Relaxed surfaces of Ni2AlGa (Fm-3m)

Miller indices refer to the conventional cell with roughly a = 5.7 Å. A slab's termination, or an adsorbate's site, needn't be the most stable one. Unless it was free, the lattice is the bulk crystal's, which may come from another functional.

A (110) slab (4 Al, 4 Ga and 8 Ni atoms), relaxed in RPBE:
16
Lattice="4.1417 0 0 0 5.8572 0 0 0 20.1925" pbc="T T F"
Ga 0 2.929 6.819
Al 0 0 6.942
Ni 2.071 1.479 7.08
Ni 2.071 4.378 7.08
Ga 2.071 0 9.033
Al 2.071 2.929 9.042
Ni 0 1.474 9.106
Ni 0 4.384 9.106
Ni 2.071 1.455 11.086
Ni 2.071 4.402 11.086
Al 0 0 11.15
Ga 0 2.929 11.16
Ni 0 1.449 13.112
Ni 0 4.408 13.112
Al 2.071 2.929 13.25
Ga 2.071 0 13.374

A (110) slab with CO added as an adsorbate (8 Al, 1 C, 8 Ga, 16 Ni and 1 O atoms), relaxed in RPBE with the first 16 atoms held:
34
Lattice="4.1417 5.8572 0 -4.1417 5.8572 0 0 0 20.1925" pbc="T T F"
Ga 0 2.929 5.569
Ga 0 8.786 5.569
Al 0 0 5.692
Al 0 5.857 5.692
Ni -2.071 4.378 5.83
Ni 2.071 4.378 5.83
Ni -2.071 7.336 5.83
Ni 2.071 7.336 5.83
Al -2.071 2.929 7.792
Al 2.071 2.929 7.792
Ga -2.071 5.857 7.783
Ga 2.071 5.857 7.783
Ni 0 1.474 7.856
Ni 0 4.384 7.856
Ni 0 7.331 7.856
Ni 0 10.241 7.856
Ni -2.071 7.312 9.814
Ni 2.071 7.312 9.814
Ga -0.001 2.939 9.887
Ni -2.093 4.405 9.876
Ni 2.092 4.405 9.877
Al 0 5.849 9.878
Ga -0.001 8.809 9.946
Al 0 11.691 9.946
Ni -0.002 1.475 11.847
Ni -0.002 7.281 11.837
Ni -0.002 4.41 11.858
Al -2.035 2.901 11.971
Al 2.032 2.901 11.971
Ga -2.044 5.887 12.081
Ga 2.041 5.888 12.081
Ni -0.002 10.214 12.181
C -0.002 10.1 13.958
O 0 10.034 15.115

A (110) slab with CO added as an adsorbate (8 Al, 1 C, 8 Ga, 16 Ni and 1 O atoms), relaxed in RPBE with the first 16 atoms held:
34
Lattice="4.1417 5.8572 0 -4.1417 5.8572 0 0 0 20.1925" pbc="T T F"
Ga 0 2.929 5.569
Ga 0 8.786 5.569
Al 0 0 5.692
Al 0 5.857 5.692
Ni -2.071 4.378 5.83
Ni 2.071 4.378 5.83
Ni -2.071 7.336 5.83
Ni 2.071 7.336 5.83
Al -2.071 2.929 7.792
Al 2.071 2.929 7.792
Ga -2.071 5.857 7.783
Ga 2.071 5.857 7.783
Ni 0 1.474 7.856
Ni 0 4.384 7.856
Ni 0 7.331 7.856
Ni 0 10.241 7.856
Al 0 0.039 9.919
Ga 0 2.929 9.895
Ni -2.073 4.406 9.857
Ni 2.073 4.406 9.857
Al 0 5.818 9.919
Ni -2.069 7.308 9.857
Ni 2.069 7.308 9.857
Ga 0 8.786 9.9
Ni 0 7.209 11.868
Al -1.913 8.786 11.947
Al 1.913 8.786 11.947
Ni 0 10.363 11.868
Ni 0 1.643 12.056
Ni 0 4.214 12.056
Ga -2.071 5.857 12.156
Ga 2.071 5.857 12.156
C 0 2.929 13.49
O 0 2.929 14.674
